Relaxed structures: Fm-3m Li2S(110) on F-43m InSb(110)

4 cells of Li2S(110) on 3 of InSb(110), with [1-10] along [1-1-2]; the film is strained by −0.1% and −0.1% in the plane and +0.1% along its normal. The learned potential PET-MAD placed the film on the substrate, for up to three pairs of terminations. DFT then relaxed up to 6 Å on each side of the interface, with the rest of the substrate held and the rest of the film rigid, and the same atoms of each slab alone.

The interface (30 In, 72 Li, 36 S and 30 Sb atoms), relaxed in r2SCAN+rVV10:
168
Lattice="4.6157 6.5275 0 -9.2313 6.5275 0 0 0 53.76" pbc="T T F"
Sb -4.616 5.098 7.098
Sb 0 5.098 7.098
Sb -4.616 11.625 7.098
In -2.311 3.734 7.915
In 2.305 3.734 7.915
In -2.311 10.262 7.915
In -4.609 6.472 9.599
In 0.006 6.472 9.599
In -4.609 13 9.599
Sb -6.917 8.11 9.693
Sb -2.302 8.11 9.693
Sb 2.314 8.11 9.693
In -2.308 3.264 11.968
In 2.308 3.264 11.968
Sb -4.616 4.896 11.968
Sb 0 4.896 11.968
In -2.308 9.791 11.968
Sb -4.616 11.423 11.968
In 0 0 14.275
Sb -2.308 1.632 14.275
In -4.616 6.527 14.275
In 0 6.527 14.275
Sb -6.924 8.159 14.275
Sb -2.308 8.159 14.275
In -2.308 3.264 16.583
In 2.308 3.264 16.583
Sb -4.616 4.896 16.583
Sb 0 4.896 16.583
In -2.308 9.791 16.583
Sb -4.616 11.423 16.583
In 0 0 18.891
Sb -2.308 1.632 18.891
In -4.616 6.527 18.891
In 0 6.527 18.891
Sb -6.924 8.159 18.891
Sb -2.308 8.159 18.891
In -2.308 3.264 21.199
In 2.308 3.264 21.199
Sb -4.616 4.896 21.199
Sb 0 4.896 21.199
In -2.308 9.791 21.199
Sb -4.616 11.423 21.199
In 0 0 23.507
Sb -2.308 1.632 23.507
In -4.616 6.527 23.507
In 0 6.527 23.507
Sb -6.924 8.159 23.507
Sb -2.308 8.159 23.507
In -2.304 3.309 25.748
Sb -4.628 4.834 25.729
In -2.384 9.88 25.703
Sb 0.099 4.789 25.777
Sb -4.701 11.489 25.914
In -6.834 9.59 25.958
In -0.035 7.017 27.432
In -4.46 6.59 27.89
Sb -2.363 8.374 28.019
In -0.182 0.317 28.099
Sb -2.444 2.018 28.223
Sb -6.776 8.1 28.386
Li -3.652 3.694 30.62
S 3.534 6.111 30.602
S -3.649 6.17 30.595
Li -6.08 10.128 30.575
Li -3.45 8.727 30.711
Li -1.231 2.152 30.804
Li 1.168 5.375 30.845
Li -1.367 7.224 30.757
Li -5.869 5.325 30.856
Li -8.178 7.281 30.897
S 0.877 3.101 30.988
S -1.246 9.567 31.022
S -2.445 2.959 32.74
Li -2.473 5.389 32.652
S -7.052 6.28 32.747
S -0.13 6.285 32.68
Li -4.757 7.065 32.67
Li 2.204 7.076 32.732
S -4.756 9.48 32.67
Li -4.7 11.892 32.668
Li -0.119 8.728 32.837
Li -7.087 8.771 32.815
Li -2.44 10.324 32.84
Li -0.197 3.847 32.863
Li -5.891 5.438 34.749
Li 1.029 5.443 34.745
S -3.587 6.238 34.707
S 3.338 6.233 34.712
Li -8.212 7.067 34.745
Li -1.293 7.062 34.733
Li -3.605 8.675 34.732
Li -5.892 10.32 34.737
Li -1.287 2.155 34.755
S 1.016 2.997 34.811
Li -3.595 3.798 34.75
S -1.297 9.51 34.821
S -2.441 2.981 36.759
Li -0.133 3.797 36.759
Li -2.441 5.429 36.759
S -7.057 6.245 36.759
S -0.133 6.245 36.759
Li -4.749 7.061 36.759
Li 2.174 7.061 36.759
Li -7.057 8.693 36.759
Li -0.133 8.693 36.759
S -4.749 9.509 36.759
Li -2.441 10.325 36.759
Li -4.749 11.957 36.759
Li -1.287 2.166 38.763
S 1.02 2.981 38.763
Li -3.595 3.797 38.763
Li -5.903 5.429 38.763
Li 1.02 5.429 38.763
S -3.595 6.245 38.763
S 3.328 6.245 38.763
Li -8.211 7.061 38.763
Li -1.287 7.061 38.763
Li -3.595 8.693 38.763
S -1.287 9.509 38.763
Li -5.903 10.325 38.763
S -2.441 2.981 40.767
Li -0.133 3.797 40.767
Li -2.441 5.429 40.767
S -7.057 6.245 40.767
S -0.133 6.245 40.767
Li -4.749 7.061 40.767
Li 2.174 7.061 40.767
Li -7.057 8.693 40.767
Li -0.133 8.693 40.767
S -4.749 9.509 40.767
Li -2.441 10.325 40.767
Li -4.749 11.957 40.767
S 1.021 2.982 42.741
S -3.595 6.245 42.741
S 3.329 6.246 42.741
S -1.287 9.509 42.741
Li -1.283 2.163 42.758
Li -3.596 3.799 42.761
Li -5.899 5.427 42.758
Li 1.024 5.427 42.758
Li -8.212 7.063 42.761
Li -1.288 7.063 42.761
Li -3.591 8.691 42.758
Li -5.904 10.326 42.761
Li -0.121 3.788 44.748
Li -2.455 5.44 44.749
Li -4.736 7.052 44.748
Li 2.187 7.052 44.748
Li -7.071 8.703 44.749
Li -0.147 8.703 44.749
Li -2.428 10.316 44.748
Li -4.763 11.967 44.749
S -2.441 2.982 44.79
S -7.056 6.246 44.79
S -0.133 6.246 44.79
S -4.748 9.509 44.79
Li -1.161 2.079 46.65
S 1.023 2.983 46.72
Li -3.713 3.884 46.656
Li -5.776 5.343 46.65
Li 1.147 5.343 46.65
S -3.593 6.247 46.72
S 3.331 6.247 46.72
Li -8.329 7.148 46.656
Li -1.405 7.148 46.656
Li -3.468 8.607 46.65
S -1.285 9.51 46.72
Li -6.021 10.412 46.656

The slab of F-43m InSb(110) alone (30 In and 30 Sb atoms), relaxed in r2SCAN+rVV10:
60
Lattice="4.6157 6.5275 0 -9.2313 6.5275 0 0 0 34.56" pbc="T T F"
Sb -4.616 5.098 6.641
Sb 0 5.098 6.641
Sb -4.616 11.625 6.641
In -2.311 3.734 7.458
In 2.305 3.734 7.458
In -2.311 10.262 7.458
In -4.609 6.472 9.142
In 0.006 6.472 9.142
In -4.609 13 9.142
Sb -6.917 8.11 9.236
Sb -2.302 8.11 9.236
Sb 2.314 8.11 9.236
In -2.308 3.264 11.511
In 2.308 3.264 11.511
Sb -4.616 4.896 11.511
Sb 0 4.896 11.511
In -2.308 9.791 11.511
Sb -4.616 11.423 11.511
In 0 0 13.818
Sb -2.308 1.632 13.818
In -4.616 6.527 13.818
In 0 6.527 13.818
Sb -6.924 8.159 13.818
Sb -2.308 8.159 13.818
In -2.308 3.264 16.126
In 2.308 3.264 16.126
Sb -4.616 4.896 16.126
Sb 0 4.896 16.126
In -2.308 9.791 16.126
Sb -4.616 11.423 16.126
In 0 0 18.434
Sb -2.308 1.632 18.434
In -4.616 6.527 18.434
In 0 6.527 18.434
Sb -6.924 8.159 18.434
Sb -2.308 8.159 18.434
In -2.308 3.264 20.742
In 2.308 3.264 20.742
Sb -4.616 4.896 20.742
Sb 0 4.896 20.742
In -2.308 9.791 20.742
Sb -4.616 11.423 20.742
In 0 0 23.05
Sb -2.308 1.632 23.05
In -4.616 6.527 23.05
In 0 6.527 23.05
Sb -6.924 8.159 23.05
Sb -2.308 8.159 23.05
Sb -4.626 4.843 25.32
Sb -0.011 4.843 25.32
Sb -4.627 11.37 25.32
In -2.32 3.197 25.43
In -6.935 9.724 25.43
In -2.32 9.724 25.43
In -0.013 0.47 27.106
In -4.63 6.997 27.106
In -0.013 6.997 27.106
Sb -2.321 1.843 27.93
Sb -6.937 8.371 27.931
Sb -2.321 8.37 27.93

The strained slab of Fm-3m Li2S(110) alone (72 Li and 36 S atoms), relaxed in r2SCAN+rVV10:
108
Lattice="4.6157 6.5275 0 -9.2313 6.5275 0 0 0 30.24" pbc="T T F"
Li -1.164 2.071 7.231
S 1.021 2.974 7.164
Li -3.714 3.875 7.23
Li -5.777 5.334 7.234
Li 1.145 5.334 7.24
S -3.593 6.238 7.165
S 3.328 6.237 7.164
Li -8.332 7.139 7.232
Li -1.404 7.137 7.23
Li -3.471 8.598 7.234
S -1.286 9.5 7.164
Li -6.023 10.403 7.224
S -2.441 2.973 9.094
Li -0.123 3.777 9.134
Li -2.454 5.429 9.135
S -7.057 6.236 9.094
S -0.134 6.236 9.094
Li -4.738 7.045 9.134
Li 2.186 7.044 9.136
Li -7.066 8.693 9.132
Li -0.147 8.693 9.133
S -4.749 9.501 9.093
Li -2.431 10.307 9.133
Li -4.762 11.954 9.133
Li -1.286 2.155 11.124
S 1.02 2.972 11.141
Li -3.598 3.788 11.121
Li -5.902 5.418 11.124
Li 1.022 5.418 11.124
S -3.596 6.236 11.141
S 3.327 6.236 11.141
Li -8.213 7.053 11.121
Li -1.289 7.053 11.122
Li -3.594 8.681 11.125
S -1.289 9.5 11.141
Li -5.907 10.317 11.122
S -2.443 2.972 13.115
Li -0.135 3.788 13.115
Li -2.443 5.42 13.115
S -7.059 6.236 13.115
S -0.135 6.236 13.115
Li -4.751 7.052 13.115
Li 2.173 7.052 13.115
Li -7.059 8.684 13.115
Li -0.135 8.684 13.115
S -4.751 9.499 13.115
Li -2.443 10.315 13.115
Li -4.751 11.947 13.115
Li -1.289 2.156 15.119
S 1.019 2.972 15.119
Li -3.597 3.788 15.119
Li -5.905 5.42 15.119
Li 1.019 5.42 15.119
S -3.597 6.236 15.119
S 3.327 6.236 15.119
Li -8.213 7.052 15.119
Li -1.289 7.052 15.119
Li -3.597 8.684 15.119
S -1.289 9.499 15.119
Li -5.905 10.315 15.119
S -2.443 2.972 17.122
Li -0.135 3.788 17.122
Li -2.443 5.42 17.122
S -7.059 6.236 17.122
S -0.135 6.236 17.122
Li -4.751 7.052 17.122
Li 2.173 7.052 17.122
Li -7.059 8.684 17.122
Li -0.135 8.684 17.122
S -4.751 9.499 17.122
Li -2.443 10.315 17.122
Li -4.751 11.947 17.122
Li -1.285 2.154 19.114
S 1.019 2.972 19.097
Li -3.598 3.789 19.116
Li -5.901 5.417 19.114
Li 1.023 5.417 19.114
S -3.597 6.236 19.097
S 3.327 6.236 19.097
Li -8.213 7.053 19.116
Li -1.29 7.053 19.116
Li -3.593 8.681 19.114
S -1.289 9.5 19.097
Li -5.906 10.317 19.116
S -2.442 2.973 21.146
Li -0.122 3.779 21.103
Li -2.457 5.43 21.105
S -7.058 6.236 21.146
S -0.134 6.236 21.146
Li -4.738 7.043 21.103
Li 2.186 7.043 21.103
Li -7.073 8.694 21.105
Li -0.149 8.694 21.105
S -4.75 9.5 21.146
Li -2.43 10.306 21.103
Li -4.765 11.958 21.105
Li -1.162 2.07 23.006
Li -3.715 3.874 23.012
Li -5.778 5.334 23.006
Li 1.146 5.334 23.006
Li -8.33 7.138 23.012
Li -1.407 7.138 23.012
Li -3.47 8.597 23.006
Li -6.023 10.402 23.012
S 1.021 2.973 23.076
S -3.595 6.237 23.076
S 3.329 6.237 23.076
S -1.287 9.501 23.076
